Relaxed structures: amorphous SiO2/HfO2 with an oxide layer of 75% Dy and 25% Bi

Each slab has the added oxide between SiO2 below and HfO2 above. Learned potentials melted, quenched and relaxed it. DFT then relaxed only its middle, for up to 12 steps.

A slab (Bi2Dy6Hf24O108Si24), relaxed in r2SCAN:
164
Lattice="10.5 0 0 0 10.5 0 0 0 29" pbc="T T F"
O 3.771 7.743 5.098
O 9.585 5.311 5.202
O 9.465 2.635 5.324
O 9.933 0.17 5.376
O 1.26 6.575 5.375
O 5.697 9.625 5.379
O 1.648 9.165 5.476
O 7.476 1.032 5.739
Si 2.315 7.725 5.794
O 9.752 8.157 5.755
Si 10.224 6.617 5.94
O 6.062 6.858 5.869
Si 5.131 8.196 5.885
Si 9.016 1.282 6.092
O 4.958 1.707 6.075
Si 9.757 3.975 6.13
Si 0.182 9.459 6.092
Si 6.038 0.501 6.201
O 5.662 4.224 6.443
O 0.708 3.971 6.847
Si 4.71 3.021 7.013
O 3.136 3.356 7.041
Si 5.891 5.716 7.043
O 8.655 4.036 7.318
O 2.402 7.455 7.404
O 9.818 6.382 7.511
O 4.741 8.423 7.456
O 9.345 1.273 7.713
O 0.458 9.829 7.668
O 6.136 0.165 7.761
Si 1.774 3.389 7.912
O 4.539 5.926 7.935
O 7.151 5.95 8.032
Si 8.667 5.42 8.152
Si 3.788 7.325 8.211
O 1.317 1.88 8.343
Si 0.189 0.711 8.502
O 5.104 2.772 8.558
Si 6.3 0.053 9.332
O 1.901 4.186 9.312
O 7.354 9.35 9.631
O 9.2 5.288 9.662
O 3.508 7.471 9.752
O 10.296 0.327 10.017
O 6.755 1.498 10.012
Si 5.871 2.879 9.977
O 4.918 10.133 10.097
O 6.751 4.249 10.191
Si 1.81 3.69 10.857
O 7.104 6.988 10.969
Si 7.542 8.573 11.048
O 4.824 2.927 11.222
Si 9.806 5.374 11.153
O 2.08 2.197 11.271
O 0.269 4.026 11.395
Si 6.936 5.4 11.37
O 9.095 8.849 11.445
Si 10.335 9.916 11.382
O 0.276 6.546 11.538
Dy 2.343 7.429 11.506
O 1.345 9.405 11.641
O 2.893 4.694 11.668
Si 4.921 9.741 11.669
O 8.419 5.095 12.06
O 6.515 9.341 12.081
Si 4.355 4.055 12.294
O 5.601 5.147 12.307
O 4.083 8.536 12.315
O 4.471 0.437 12.654
O 10.225 0.438 12.653
Dy 2.156 0.834 12.904
Bi 9.363 2.339 12.857
O 2.576 6.661 13.593
O 3.816 3.555 13.734
O 0.671 2.647 13.87
Dy 1.741 4.667 14.104
Dy 4.881 9.538 14.467
O 8.768 2.122 14.849
O 5.081 7.132 14.822
O 3.156 0.774 14.89
Si 3.468 7.083 14.877
O 10.407 4.937 15.359
O 3.087 8.586 15.377
O 5.823 2.877 15.637
Hf 3.879 2.501 15.821
O 6.352 10.287 15.815
O 2.062 3.473 15.922
O 3.086 5.869 15.896
O 0.163 9.055 15.988
Hf 10.335 2.961 16.094
Hf 7.269 1.652 16.198
Bi 9.626 6.88 16.331
O 0.495 1.056 16.598
Dy 5.533 5.835 16.842
Dy 2.339 10.103 16.764
O 8.582 0.028 16.989
Si 10.127 10.197 16.998
O 3.956 1.076 17.239
O 7.745 5.896 17.183
O 8.54 2.879 17.297
O 5.489 7.971 17.478
O 3.991 3.715 17.582
Hf 2.238 4.99 17.576
O 0.544 3.792 17.818
O 0.799 6.687 17.817
Hf 6.861 9.486 17.759
O 6.633 1.227 18.085
O 8.274 8.152 18.142
O 0.385 9.73 18.399
O 4.026 6.012 18.49
O 3.225 9.578 18.726
O 6.317 4.553 19.004
Hf 4.488 0.798 19.127
Hf 7.634 2.929 19.222
Hf 7.817 6.38 19.198
Hf 4.392 7.963 19.32
O 5.718 9.684 19.424
O 8.924 4.667 19.511
Hf 0.737 8.071 19.451
Hf 4.276 3.988 19.62
O 2.231 4.539 19.58
Hf 0.19 3.832 19.741
O 3.081 2.034 19.873
O 9.524 2.203 19.944
O 5.776 2.263 20.034
O 6.106 7.048 20.03
O 9.625 7.104 20.036
O 2.49 7.383 20.038
O 0.778 3.267 21.629
O 4.284 3.266 21.623
O 7.782 3.267 21.626
O 0.783 8.518 21.639
O 4.285 8.519 21.639
O 7.786 8.521 21.64
O 0.782 0.74 21.826
O 4.282 0.739 21.826
O 7.782 0.74 21.833
O 0.784 5.992 21.827
O 4.284 5.992 21.822
O 7.783 5.995 21.828
Hf 2.533 1.856 22.109
Hf 6.032 1.855 22.111
Hf 9.532 1.858 22.115
Hf 2.534 7.109 22.12
Hf 6.033 7.11 22.119
Hf 9.534 7.11 22.121
Hf 0.782 4.521 23.213
Hf 4.282 4.519 23.208
Hf 7.781 4.519 23.211
Hf 0.782 9.774 23.222
Hf 4.282 9.773 23.223
Hf 7.783 9.772 23.226
O 2.532 0.423 23.644
O 6.029 0.421 23.647
O 9.534 0.422 23.648
O 2.534 3.228 23.578
O 6.031 3.225 23.58
O 9.529 3.227 23.586
O 2.534 5.668 23.641
O 6.03 5.666 23.64
O 9.532 5.668 23.641
O 2.533 8.48 23.593
O 6.034 8.477 23.595
O 9.535 8.479 23.596

A slab (Bi2Dy6Hf24O108Si24), relaxed in r2SCAN:
164
Lattice="10.5 0 0 0 10.5 0 0 0 29" pbc="T T F"
O 0.125 0.099 5.192
O 0.422 7.996 5.25
O 2.744 9.601 5.399
O 8.546 9.056 5.496
O 8.246 1.367 5.616
Si 1.164 9.407 5.658
O 7.656 3.997 5.801
O 8.871 6.288 5.759
Si 9.131 0.048 5.899
Si 9.46 7.758 5.979
O 4.395 0.877 6.349
O 6.388 6.367 6.336
O 4.925 8.612 6.414
Si 7.702 5.45 6.535
Si 7.792 2.586 6.606
Si 3.871 9.848 6.584
O 3.899 6.18 7.056
Si 5.206 7.167 7.097
O 3.931 3.467 7.16
O 6.352 2.299 7.26
O 1.158 9.436 7.269
Si 4.771 2.083 7.392
O 9.299 10.493 7.528
O 9.624 7.905 7.615
O 8.867 2.793 7.817
Si 3.706 4.853 7.992
O 7.91 5.144 8.141
Si 10.282 9.322 8.076
O 3.472 9.816 8.171
O 2.251 5.004 8.691
O 5.641 7.363 8.662
O 4.45 1.598 8.905
Si 8.786 3.986 8.928
O 10.341 4.409 8.901
O 1.865 2.444 9.058
O 4.744 4.725 9.283
Si 1.271 3.935 9.382
O 10.204 9.345 9.699
O 7.562 9.021 9.757
Si 3.486 9.672 9.787
Si 3.176 1.914 9.868
Si 6.096 8.334 9.895
O 5.054 9.54 10.116
O 8.262 3.486 10.299
O 2.854 0.476 10.52
O 2.681 8.469 10.565
Si 8.892 9.263 10.672
Si 4.768 4.144 10.811
O 3.629 2.995 10.973
O 1.377 3.99 10.987
O 6.049 3.314 11.272
O 10.053 5.661 11.281
O 6.021 7.512 11.277
O 7.559 5.503 11.548
O 8.927 0.093 11.591
O 8.899 7.966 11.649
Si 7.51 3.822 11.75
O 4.582 5.365 11.89
Si 0.914 5.119 12.003
O 1.897 6.413 11.975
Si 8.826 6.397 11.98
Si 2.459 7.892 12.066
Si 5.181 6.778 12.423
O 8.656 2.699 12.46
Si 8.586 1.085 12.834
O 3.898 7.749 12.842
O 1.571 8.782 13.124
O 7.119 0.702 13.381
O 7.043 4.062 13.472
O 0.749 4.477 13.481
O 9.044 6.224 13.572
O 5.903 6.766 13.868
O 9.661 1.134 14.054
Bi 8.809 3.808 14.589
Si 1.111 8.39 14.678
Bi 7.857 7.46 14.803
O 4.789 2.163 14.931
O 10.034 8.551 14.886
O 4.716 9.877 15.102
Hf 6.236 0.725 15.155
Dy 3.054 0.898 15.186
Dy 5.652 4.202 15.151
Dy 1.994 4.74 15.232
O 3.96 5.471 15.206
O 1.868 7.06 15.167
Dy 4.215 7.652 15.405
O 1.644 9.641 15.635
Dy 9.774 0.065 15.843
O 7.41 2.53 15.769
O 1.88 2.626 15.78
O 7.548 5.601 15.804
O 7.66 9.834 15.824
O 5.905 7.679 17.223
O 3.116 0.798 17.411
O 6.073 0.801 17.365
O 5.908 4.27 17.428
O 0.695 4.587 17.403
O 3.248 7.794 17.529
O 0.643 0.755 17.566
O 3.131 4.415 17.639
O 8.447 7.778 17.631
O 8.574 0.786 17.7
O 0.711 7.842 17.701
Hf 1.918 2.618 17.812
O 8.467 4.244 17.756
Hf 7.211 5.987 17.845
Hf 7.22 9.505 17.844
Hf 7.238 2.553 17.91
Hf 1.873 9.556 17.974
Hf 1.863 6.16 18.111
Dy 4.596 0.802 19.081
Hf 4.568 4.279 19.105
Hf 4.603 7.769 19.096
Hf 9.858 0.851 19.231
O 0.464 2.648 19.247
Hf 9.838 4.358 19.178
Hf 9.784 7.838 19.199
O 5.773 9.394 19.239
O 5.789 2.655 19.327
O 5.709 6.04 19.272
O 0.466 9.593 19.449
O 3.166 2.621 19.515
O 0.466 6.078 19.527
O 3.157 9.461 19.547
O 8.471 2.522 19.636
O 3.187 6.111 19.626
O 8.437 6.074 19.582
O 8.44 9.544 19.583
O 4.323 0.809 21.278
O 9.575 0.81 21.29
O 4.323 4.316 21.283
O 9.574 4.313 21.291
O 4.323 7.809 21.28
O 9.576 7.807 21.29
O 1.796 0.809 21.476
O 7.048 0.81 21.48
O 1.794 4.313 21.471
O 7.049 4.311 21.48
O 1.793 7.807 21.477
O 7.047 7.811 21.483
Hf 2.912 2.562 21.758
Hf 8.165 2.56 21.771
Hf 2.914 6.06 21.763
Hf 8.165 6.062 21.774
Hf 2.911 9.558 21.76
Hf 8.163 9.561 21.772
Hf 0.331 0.809 22.871
Hf 5.574 0.809 22.865
Hf 0.331 4.309 22.872
Hf 5.577 4.311 22.868
Hf 0.329 7.808 22.875
Hf 5.573 7.81 22.869
O 4.28 2.561 23.232
O 9.535 2.56 23.245
O 4.279 6.069 23.241
O 4.28 9.562 23.233
O 9.536 9.562 23.244
O 1.478 2.562 23.288
O 6.722 2.56 23.292
O 1.477 6.055 23.294
O 6.721 6.059 23.296
O 9.533 6.066 23.251
O 1.478 9.557 23.293
O 6.722 9.561 23.296

A slab (Bi2Dy6Hf24O108Si24), relaxed in r2SCAN:
164
Lattice="10.5 0 0 0 10.5 0 0 0 29" pbc="T T F"
O 7.008 1.477 5.262
O 7.602 4.289 5.295
O 7.91 9.407 5.348
O 3.692 1.853 5.463
O 8.846 6.849 5.521
O 3.615 4.779 5.563
O 2.352 7.379 5.638
O 5.194 10.15 5.666
O 0.074 8.82 5.871
Si 6.789 10.482 5.907
Si 7.038 2.917 6.032
O 2.514 9.981 5.965
Si 9.007 8.393 6.074
Si 3.836 0.393 6.217
Si 3.943 3.288 6.217
Si 7.943 5.652 6.168
Si 2.973 6.073 6.386
Si 1.629 8.667 6.359
O 6.534 6.389 6.48
O 5.534 3.272 6.573
O 1.665 5.462 7.137
O 8.116 2.613 7.198
O 2.869 3.189 7.447
O 4.109 6.675 7.392
O 8.678 5.124 7.532
O 6.96 10.434 7.528
O 8.649 8.45 7.672
O 3.984 0.674 7.822
O 0.127 3.354 7.751
Si 5.672 6.67 7.811
Si 1.584 4.051 7.915
Si 9.042 3.619 8.046
O 1.655 8.47 7.985
Si 7.398 9.168 8.448
O 6.181 8.06 8.507
O 5.913 5.393 8.779
O 1.965 0.291 9.288
Si 3.584 0.323 9.326
Si 1.153 9.377 9.266
O 10.146 9.883 9.427
O 1.884 4.367 9.461
O 8.77 3.394 9.612
O 7.69 9.751 9.92
O 3.957 9.338 9.995
O 4.17 1.363 10.438
Si 5.975 5.589 10.401
O 10.312 5.703 10.562
O 1.574 8.525 10.608
Si 9.09 10.17 10.649
O 4.498 6.238 10.707
O 7.28 6.46 10.75
Si 1.043 4.698 10.777
Si 9.324 2.887 11.05
O 9.123 1.266 11.133
O 0.433 3.245 11.284
Si 2.986 8.944 11.269
O 5.956 4.394 11.562
O 2.131 5.387 11.78
O 9.403 9.239 11.9
Si 4.239 0.78 11.965
Si 3.503 6.168 11.97
Bi 8.858 6.037 12.055
O 8.621 3.799 12.207
O 2.915 10.298 12.175
O 3.394 7.767 12.338
O 5.489 10.383 12.362
O 4.067 2.006 13.043
Si 5.786 4.835 13.125
O 4.226 5.422 13.256
O 6.855 5.859 13.747
Dy 10.134 9.37 13.907
O 0.806 0.763 13.985
Dy 5.611 9.239 14.137
O 5.85 3.585 14.191
O 0.201 7.284 14.166
Bi 10.326 2.65 14.271
Si 4.91 2.256 14.4
O 1.025 4.715 14.353
O 8.149 9.938 14.463
O 5.898 1.059 14.787
Si 0.316 6.002 15.096
O 3.932 9.637 15.503
O 3.846 2.565 15.598
Dy 2.986 4.733 15.607
Dy 2.103 0.509 15.732
O 8.648 2.253 15.828
O 9.383 5.614 15.803
Hf 7.501 0.535 15.912
Dy 7.166 5.151 15.932
O 4.869 5.7 16.004
O 0.824 2.43 16.189
O 6.431 9.192 16.165
O 0.429 9.667 16.235
O 1.241 6.077 16.478
Hf 4.909 9.494 17.364
O 6.858 6.727 17.456
O 6.091 0.796 17.564
O 3.38 0.506 17.718
O 8.647 0.454 17.688
Hf 9.828 2.383 17.651
O 6.096 4.078 17.699
O 8.645 4.171 17.729
O 3.384 4.353 17.773
Hf 10.094 5.709 17.932
O 3.977 7.692 17.889
Dy 4.672 2.423 17.989
Hf 5.021 5.882 18.031
O 9.336 7.637 17.955
Hf 10.129 9.503 18.029
O 0.572 0.953 18.524
O 0.533 3.834 18.492
O 6.368 9.183 19.032
O 1.246 9.095 19.11
O 1.205 6.178 19.171
Hf 7.616 7.506 19.223
Hf 7.331 0.552 19.346
Hf 2.284 0.461 19.399
Hf 7.389 4.035 19.371
Hf 2.206 4.343 19.383
Hf 2.602 7.653 19.387
O 6.209 2.311 19.645
O 8.788 2.305 19.655
O 3.164 2.389 19.71
O 6.327 5.84 19.686
O 8.918 5.786 19.759
O 3.658 5.861 19.829
O 8.82 9.431 19.819
O 3.624 9.429 19.88
O 2.423 0.618 21.468
O 7.673 0.601 21.467
O 2.424 4.112 21.461
O 7.673 4.101 21.462
O 2.423 7.62 21.465
O 7.673 7.604 21.465
O 4.952 0.609 21.661
O 10.202 0.611 21.663
O 4.952 4.109 21.657
O 10.202 4.109 21.663
O 4.952 7.612 21.659
O 10.2 7.613 21.665
Hf 3.837 2.359 21.946
Hf 9.088 2.358 21.949
Hf 3.84 5.861 21.943
Hf 9.09 5.858 21.948
Hf 3.836 9.361 21.95
Hf 9.086 9.361 21.952
Hf 1.178 4.111 23.05
Hf 6.425 4.104 23.047
Hf 1.173 0.614 23.055
Hf 6.422 0.604 23.052
Hf 1.175 7.614 23.052
Hf 6.423 7.604 23.05
O 2.471 2.367 23.423
O 7.717 2.352 23.42
O 7.722 5.848 23.42
O 2.473 5.864 23.416
O 7.717 9.349 23.426
O 2.468 9.365 23.425
O 0.027 2.363 23.479
O 5.276 2.357 23.474
O 0.033 5.863 23.474
O 5.28 5.857 23.471
O 0.025 9.366 23.481
O 5.275 9.357 23.478

A slab (Bi2Dy6Hf24O108Si24), relaxed in r2SCAN:
164
Lattice="10.5 0 0 0 10.5 0 0 0 29" pbc="T T F"
O 9.705 2.914 5.138
O 0.666 5.363 5.056
O 2.442 7.147 5.426
O 4.953 0.424 5.497
O 10.183 0.298 5.565
O 7.594 1.298 5.576
O 0.193 8.203 5.662
O 2.316 9.972 5.663
Si 9.18 1.547 5.915
Si 10.303 4.247 5.872
O 4.221 5.457 5.904
Si 0.956 6.766 5.88
O 5.508 2.968 6.032
O 4.506 8.368 6.125
Si 0.749 9.684 6.128
Si 6.073 1.426 6.179
O 6.653 5.391 6.17
Si 3.874 9.891 6.2
O 9.153 5.271 6.331
Si 3.725 6.947 6.362
Si 5.353 4.503 6.549
O 0.578 3.699 7.193
Si 7.882 5.614 7.175
O 9.308 1.839 7.513
O 0.909 6.389 7.479
O 6.154 0.969 7.745
O 7.91 7.113 7.826
O 0.769 9.697 7.762
O 3.804 10.355 7.764
O 3.369 6.848 7.958
O 5.13 4.514 8.17
Si 10.492 2.656 8.289
O 7.689 4.542 8.396
Si 4.909 0.551 8.713
O 1.204 1.643 8.666
Si 2.011 6.292 8.664
Si 1.082 0.087 9.103
O 4.236 1.933 9.226
Si 6.291 4.503 9.323
Si 7.266 7.299 9.294
O 2.153 4.885 9.416
O 10 3.489 9.52
O 1.662 7.43 9.802
O 2.498 10.346 9.843
O 6.386 6.11 9.875
O 5.44 10.108 9.913
O 7.451 8.665 9.99
O 10.458 10.457 10.281
O 5.809 3.457 10.481
Si 4.403 2.516 10.717
Si 2.237 4.732 11.047
Si 9.87 3.598 11.127
Si 6.436 9.537 11.108
O 3.329 3.567 11.303
O 8.521 4.429 11.308
Si 2.876 0.017 11.412
Si 2.038 7.605 11.394
O 4.123 1.131 11.625
O 0.773 4.349 11.628
O 9.882 2.122 11.728
O 2.723 6.136 11.713
Si 0.021 0.64 11.801
O 2.965 8.91 11.782
O 7.229 0.025 12.015
O 5.762 8.337 11.957
O 1.644 0.759 12.161
Bi 8.62 6.359 12.229
O 0.613 7.717 12.174
O 9.89 10.367 13.002
O 6.819 6.403 13.419
Si 5.83 7.749 13.531
O 9.384 5.302 13.752
Si 0.398 7.968 13.822
O 4.372 7.417 14.066
O 9.307 8.014 14.146
Dy 8.069 10.274 14.147
O 1.408 9.11 14.289
O 1.154 6.732 14.549
O 6.638 8.734 14.522
O 0.358 2.525 14.87
O 7.134 1.857 15.047
Dy 0.963 4.604 15.007
Dy 1.18 0.548 15.24
Dy 8.23 6.274 15.395
Bi 5.448 3.15 15.469
Dy 2.889 7.804 15.5
O 9.631 0.205 15.909
O 6.699 4.727 15.942
O 2.891 5.098 15.97
O 3.016 9.999 16.029
Dy 8.955 2.497 16.059
O 9.687 4.758 16.172
O 1.217 0.963 17.578
O 5.011 3.449 17.576
O 8.172 6.241 17.697
O 1.108 8.934 17.738
O 4.774 0.876 17.77
O 8.051 1.017 17.761
O 1.125 3.692 17.802
O 1.129 6.228 17.75
O 4.751 8.832 17.83
O 8.133 8.979 17.774
O 8.247 3.63 17.932
O 4.715 6.032 17.857
Hf 2.838 5.05 17.972
Hf 3.005 10.224 18.01
Hf 9.898 10.226 17.974
Hf 6.471 4.998 18.127
Hf 9.96 5.009 18.206
Hf 6.418 10.221 18.225
Hf 1.217 2.314 19.27
Hf 4.698 2.298 19.311
Hf 4.673 7.51 19.341
Hf 1.163 7.643 19.305
Hf 8.189 7.63 19.32
O 9.958 1.202 19.41
Hf 8.168 2.284 19.41
O 2.938 1.216 19.486
O 2.885 6.49 19.49
O 3.048 3.725 19.64
O 6.489 6.467 19.578
O 9.902 6.5 19.595
O 6.42 1.154 19.686
O 2.922 8.987 19.732
O 9.903 9.021 19.738
O 6.405 3.726 19.766
O 9.97 3.71 19.822
O 6.458 8.986 19.809
O 1.198 7.843 21.438
O 4.693 7.842 21.448
O 8.192 7.844 21.441
O 1.19 2.593 21.456
O 4.693 2.59 21.451
O 8.191 2.594 21.45
O 1.198 5.118 21.64
O 4.696 5.118 21.641
O 8.196 5.121 21.639
O 1.196 10.373 21.634
O 4.697 10.369 21.647
O 8.194 10.371 21.642
Hf 2.946 4.003 21.934
Hf 6.446 4.004 21.93
Hf 9.944 4.006 21.935
Hf 2.945 9.255 21.926
Hf 6.446 9.256 21.932
Hf 9.945 9.259 21.92
Hf 1.194 1.338 23.036
Hf 4.696 1.341 23.036
Hf 8.195 1.343 23.034
Hf 1.198 6.595 23.024
Hf 4.697 6.589 23.031
Hf 8.197 6.594 23.026
O 2.945 2.635 23.41
O 6.443 2.635 23.405
O 9.939 2.639 23.412
O 2.94 7.887 23.401
O 6.449 7.884 23.404
O 9.947 7.889 23.391
O 2.942 0.192 23.455
O 6.448 0.193 23.462
O 9.947 0.194 23.452
O 2.948 5.444 23.456
O 6.446 5.443 23.454
O 9.947 5.449 23.454

A slab (Bi2Dy6Hf24O108Si24), relaxed in r2SCAN:
164
Lattice="10.5 0 0 0 10.5 0 0 0 30" pbc="T T F"
O 9.567 7.525 5.484
O 6.724 8.22 5.462
O 1.742 6.793 5.94
O 4.538 7.1 5.983
Si 8.147 7.855 6.252
Si 5.357 8.448 6.401
Si 0.199 6.823 6.462
O 7.968 3.675 6.632
O 10.166 5.298 6.712
Si 3.17 6.574 6.712
O 4.016 9.436 6.743
O 6.979 1.038 6.925
O 5.403 3.307 6.912
O 3.407 5.007 6.963
O 8.493 9.266 7.034
O 7.877 6.436 7.096
Si 6.842 2.643 7.26
Si 8.683 5.002 7.318
Si 7.304 10.127 7.745
O 6.141 8.973 7.758
Si 4.506 4.257 7.879
O 0.11 7.643 7.864
O 3.148 7.397 8.116
Si 3.329 9.028 8.191
O 1.824 9.548 8.441
O 5.345 5.358 8.792
O 6.963 2.756 8.87
O 3.683 3.305 8.89
O 8.854 4.557 8.891
Si 0.592 8.653 9.028
O 7.638 0.006 9.272
O 9.391 1.949 9.518
O 4.172 9.455 9.507
O 10.077 9.801 9.511
Si 8.348 3.195 9.639
Si 9.035 0.426 9.988
Si 5.491 5.77 10.333
O 1.018 7.777 10.327
Si 3.546 3.467 10.52
O 5.106 7.289 10.543
O 6.969 5.597 10.904
Si 4.469 8.683 10.903
O 2.03 3.715 11.035
O 4.473 4.733 11.08
O 8.114 3.202 11.236
O 4.107 2.279 11.421
O 8.796 0.612 11.585
O 5.452 9.723 11.654
O 3.126 8.397 11.801
Si 1.456 8.165 11.856
Bi 2.57 0.555 12.196
O 9.178 6.233 12.161
Si 8.184 1.962 12.308
O 0.871 9.569 12.322
Si 7.594 5.944 12.384
O 6.579 1.591 12.556
Si 1.684 3.641 12.653
Si 5.762 0.22 12.878
O 1.139 6.909 12.878
O 1.347 2.065 13.03
O 0.337 4.436 12.958
O 6.928 7.246 13.031
Dy 5.13 3.685 13.27
Si 10.324 5.939 13.256
O 7.274 4.691 13.383
O 4.341 0.66 13.556
O 2.889 4.179 13.556
O 8.884 2.342 13.675
O 4.889 5.675 13.97
O 6.455 9.934 14.09
Dy 0.102 1.25 14.795
O 9.765 5.981 14.775
O 1.996 10.318 14.831
Hf 6.207 6.862 14.872
O 8.918 0.019 15.032
Dy 3.07 6.151 14.964
O 5.888 3.176 15.312
O 4.574 7.893 15.295
Si 7.558 9.82 15.331
Dy 8.151 3.819 15.369
O 7.767 8.221 15.508
O 1.441 7.681 15.563
Dy 4.496 10.287 15.671
O 10.254 2.948 16.013
Si 1.683 9.213 15.98
O 3.902 1.801 16.284
O 7.041 5.613 16.258
Si 4.681 3.186 16.442
O 3.729 4.576 16.361
Dy 9.585 7.546 16.455
O 6.646 10.365 16.544
O 0.293 9.58 16.758
O 2.931 9.389 17.016
O 8.343 3.665 17.742
Bi 0.119 4.329 17.656
O 5.254 3.517 17.979
O 2.012 3.452 18.185
O 2.007 6.244 18.215
O 8.75 6.359 18.195
O 8.675 8.956 18.26
O 8.659 0.993 18.401
Hf 7.062 5.114 18.364
O 5.213 6.125 18.422
O 5.236 8.946 18.397
O 5.192 0.896 18.547
O 1.695 0.693 18.556
Hf 3.502 4.909 18.574
Hf 6.937 10.148 18.684
Hf 10.31 10.311 18.652
Hf 3.553 10.185 18.827
O 10.405 3.354 19.581
O 0.228 8.652 19.673
Hf 1.76 2.275 19.859
Hf 5.276 2.373 19.902
Hf 8.631 2.392 19.852
O 6.952 3.565 19.923
Hf 1.687 7.238 19.929
Hf 5.239 7.541 19.868
Hf 8.77 7.533 19.873
O 3.283 8.625 19.987
O 3.575 3.481 20.071
O 7.007 8.709 20.146
O 7.076 6.215 20.23
O 3.454 0.983 20.414
O 6.988 0.984 20.356
O 10.408 0.971 20.383
O 3.492 6.125 20.364
O 10.453 6.24 20.408
O 1.724 2.119 22.022
O 5.236 2.12 22.019
O 8.729 2.126 22.019
O 1.733 7.368 22.014
O 5.228 7.371 22.016
O 8.728 7.373 22.014
O 1.73 4.839 22.21
O 5.229 4.841 22.206
O 8.729 4.846 22.214
O 1.727 10.091 22.211
O 5.228 10.093 22.215
O 8.728 10.096 22.21
Hf 3.478 0.705 22.502
Hf 6.978 0.711 22.504
Hf 10.478 0.711 22.503
Hf 3.479 5.957 22.497
Hf 6.978 5.96 22.496
Hf 10.48 5.958 22.497
Hf 1.728 3.372 23.605
Hf 5.23 3.374 23.601
Hf 8.729 3.373 23.605
Hf 1.727 8.619 23.6
Hf 5.228 8.62 23.603
Hf 8.727 8.623 23.598
O 3.481 2.077 23.971
O 6.983 2.079 23.979
O 10.476 2.078 23.98
O 3.479 4.519 24.027
O 6.976 4.522 24.026
O 10.48 4.521 24.028
O 3.479 7.324 23.972
O 6.977 7.328 23.971
O 10.481 7.327 23.968
O 3.475 9.767 24.03
O 6.979 9.769 24.029
O 10.476 9.768 24.027

A slab (Bi2Dy6Hf24O108Si24), relaxed in r2SCAN:
164
Lattice="10.5 0 0 0 10.5 0 0 0 29" pbc="T T F"
O 8.241 4.316 5.153
O 5.349 4.508 5.285
O 0.232 5.026 5.272
O 10.277 2.437 5.674
O 2.716 5.594 5.686
O 0.695 7.567 5.743
Si 9.689 3.949 5.858
O 0.072 10.287 5.921
Si 6.854 4.629 5.968
O 8.18 1.117 6.115
Si 1.188 6.043 6.09
O 2.595 9.152 6.101
Si 3.985 4.705 6.211
O 5.634 1.477 6.334
O 3.477 3.138 6.45
Si 0.996 9.025 6.409
Si 9.772 1.103 6.473
O 6.851 6.189 6.477
O 5.046 8.304 6.914
Si 7.044 1.832 7.029
Si 4.295 1.884 7.147
O 6.988 3.467 7.119
Si 3.743 9.258 7.251
Si 5.669 6.847 7.417
O 3.729 0.395 7.464
O 9.613 4.097 7.486
O 4.532 5.652 7.462
O 0.929 5.877 7.701
O 0.747 9.041 8.02
O 9.845 1.242 8.124
O 7.288 1.22 8.526
O 4.702 2.615 8.531
Si 10.188 5.199 8.524
O 3.22 8.6 8.644
O 8.946 6.193 8.809
O 6.398 7.083 8.842
Si 1.774 8.86 9.302
Si 9.764 1.328 9.736
Si 7.682 6.647 9.776
O 0.201 4.447 9.856
Si 7.029 1.678 10.049
Si 4.471 3.054 10.033
O 1.942 10.228 10.101
O 9.328 10.334 10.165
O 3.31 2.015 10.403
O 8.535 2.253 10.372
O 3.966 4.549 10.375
O 1.43 7.733 10.427
O 0.629 1.832 10.454
O 6.038 2.896 10.543
O 8.058 8.072 10.504
Si 2.053 1.137 10.827
O 6.489 0.442 10.932
O 7.394 5.53 10.865
Si 8.779 9.274 11.234
Si 0.273 4.617 11.476
O 10.296 6.158 11.705
Si 0.652 7.504 11.849
Si 3.438 4.719 11.914
O 1.827 4.5 11.965
O 10.129 8.767 11.992
Dy 7.543 3.957 12.32
O 2.374 0.918 12.383
O 9.81 3.732 12.404
Si 6.762 0.421 12.577
O 3.819 6.136 12.598
O 8.077 9.909 12.554
O 4.248 3.541 12.693
O 7.216 1.871 13.094
O 1.223 7.579 13.345
O 10.49 1.053 13.493
O 5.629 10.206 13.457
Si 1.566 1.1 13.772
Si 4.272 6.285 14.188
Dy 10.313 9.363 14.247
O 5.84 6.14 14.345
O 8.034 4.35 14.413
O 1.952 2.512 14.49
Dy 9.718 2.94 14.638
O 1.953 10.294 14.645
Bi 4 3.051 14.752
O 3.515 7.551 14.845
O 8.357 8.314 14.921
Dy 4.063 9.655 14.854
O 3.394 5.103 14.998
Dy 1.492 6.398 15.274
Dy 7.637 6.192 15.496
O 0.07 4.714 15.736
Bi 7.376 9.94 15.749
O 4.706 0.982 15.892
O 0.365 8.122 15.922
O 9.565 1.007 15.965
O 5.723 8.629 16.228
O 6.523 5.715 17.347
O 0.946 2.795 17.619
O 1.218 6.333 17.56
O 9.066 6.362 17.596
O 8.61 9.416 17.556
O 3.667 3.055 17.677
O 8.927 3.102 17.665
O 3.513 9.8 17.694
Hf 4.708 1.186 17.828
Hf 10.161 1.237 17.823
Hf 10.409 4.625 17.771
Hf 10.365 8.078 17.828
O 3.989 6.409 17.899
O 0.677 9.977 17.875
Hf 4.891 8.266 18.03
O 6.138 2.647 18.147
Hf 5.08 4.562 18.229
O 6.045 10.305 18.448
Hf 7.73 6.267 19.17
O 6.494 7.906 19.203
Hf 2.27 2.873 19.251
Hf 7.753 3.028 19.26
Hf 2.428 6.383 19.257
Hf 7.692 9.634 19.305
Hf 2.188 9.926 19.285
O 1.243 4.643 19.39
O 1.229 8.07 19.399
O 8.684 1.082 19.489
O 1.124 1.206 19.576
O 3.677 1.15 19.663
O 6.483 4.673 19.677
O 9.048 4.656 19.686
O 9.003 8.032 19.716
O 3.747 4.617 19.77
O 3.716 8.193 19.767
O 2.575 2.875 21.387
O 7.825 2.868 21.387
O 2.574 6.37 21.386
O 7.824 6.372 21.386
O 2.573 9.868 21.385
O 7.823 9.871 21.388
O 5.103 2.87 21.584
O 10.355 2.869 21.583
O 5.103 6.371 21.582
O 10.352 6.365 21.583
O 5.104 9.87 21.583
O 10.35 9.868 21.583
Hf 3.991 1.119 21.867
Hf 9.239 1.12 21.869
Hf 3.989 4.62 21.87
Hf 9.239 4.617 21.87
Hf 3.989 8.121 21.869
Hf 9.238 8.117 21.869
Hf 1.327 2.869 22.973
Hf 6.577 2.869 22.974
Hf 1.326 6.366 22.973
Hf 6.575 6.37 22.972
Hf 1.325 9.867 22.97
Hf 6.577 9.87 22.974
O 2.623 1.121 23.338
O 7.874 1.123 23.345
O 2.623 4.622 23.345
O 7.871 4.62 23.341
O 2.624 8.119 23.343
O 7.874 8.12 23.345
O 0.182 1.119 23.396
O 5.431 1.119 23.398
O 0.18 4.617 23.399
O 5.43 4.621 23.397
O 0.182 8.117 23.393
O 5.432 8.122 23.396
